Relaxed structures: P6/mmm YbSi2(10-11) on Pm-3m SrTl(110)

2 cells of YbSi2(10-11) on 2 of SrTl(110), with [1-210] along [001]; the film is strained by +4.9% and +0.9% in the plane and −1.2% along its normal. The learned potential PET-MAD placed the film on the substrate, for up to three pairs of terminations. DFT then relaxed up to 6 Å on each side of the interface, with the rest of the substrate held and the rest of the film rigid, and the same atoms of each slab alone.

The interface (20 Si, 10 Sr, 10 Tl and 10 Yb atoms), relaxed in r2SCAN+rVV10:
50
Lattice="4.033 0 0 0 11.4071 0 0 0 40.32" pbc="T T F"
Sr 4.032 0.01 7.365
Sr 4.032 5.713 7.365
Tl 2.014 2.868 7.576
Tl 2.014 8.572 7.576
Tl 2.019 0.003 10.186
Tl 2.019 5.706 10.186
Sr 4.031 2.852 10.358
Sr 4.031 8.555 10.358
Sr 0 0 13.162
Tl 2.017 2.852 13.162
Sr 0 5.704 13.162
Tl 2.017 8.555 13.162
Sr 3.967 2.715 16.042
Tl 1.968 5.513 15.991
Sr 0.066 8.42 16.043
Tl 2.065 11.217 15.992
Tl 1.847 2.827 18.909
Sr 3.826 5.627 18.857
Tl 2.186 8.529 18.912
Sr 0.209 11.33 18.859
Si 1.114 4.228 21.412
Si 2.903 9.934 21.41
Yb 3.04 2.026 21.87
Yb 0.977 7.731 21.87
Si 3.103 5.468 21.993
Si 0.914 11.171 21.997
Si 0.985 0.826 24.105
Si 3.031 6.53 24.102
Yb 1.027 4.269 24.422
Yb 2.99 9.971 24.421
Si 3.007 1.921 24.719
Si 1.01 7.623 24.72
Si 3.017 3.263 26.618
Si 1.001 8.967 26.618
Yb 1.002 0.849 27.01
Yb 3.018 6.552 27.01
Si 1.004 4.156 27.403
Si 3.021 9.86 27.403
Si 1.009 5.303 29.444
Si 3.025 11.006 29.444
Yb 3.022 2.979 29.702
Yb 1.006 8.682 29.702
Si 1.008 0.73 29.992
Si 3.025 6.434 29.992
Si 1 1.734 32.156
Si 3.017 7.438 32.156
Yb 1.002 5.08 32.413
Yb 3.018 10.784 32.413
Si 3.018 2.796 32.808
Si 1.001 8.499 32.808

The strained slab of P6/mmm YbSi2(10-11) alone (20 Si and 10 Yb atoms), relaxed in r2SCAN+rVV10:
30
Lattice="4.033 0 0 0 11.4071 0 0 0 25.6" pbc="T T F"
Si 1 3.872 7.187
Si 3.017 9.576 7.187
Yb 3.017 1.657 7.644
Yb 1 7.361 7.644
Si 3.017 5.057 7.698
Si 1.001 10.76 7.698
Si 1.001 0.453 9.855
Si 3.018 6.157 9.855
Yb 1.002 3.882 10.222
Yb 3.018 9.586 10.222
Si 3.018 1.496 10.529
Si 1.001 7.2 10.529
Si 3.018 2.885 12.403
Si 1.001 8.589 12.403
Yb 1.002 0.471 12.795
Yb 3.018 6.174 12.795
Si 1.005 3.778 13.188
Si 3.021 9.482 13.188
Si 1.009 4.925 15.229
Si 3.026 10.628 15.229
Yb 3.023 2.601 15.487
Yb 1.006 8.304 15.487
Si 1.009 0.352 15.777
Si 3.025 6.056 15.777
Si 1.001 1.357 17.941
Si 3.017 7.06 17.941
Yb 1.002 4.702 18.198
Yb 3.019 10.406 18.198
Si 3.018 2.418 18.593
Si 1.002 8.121 18.593
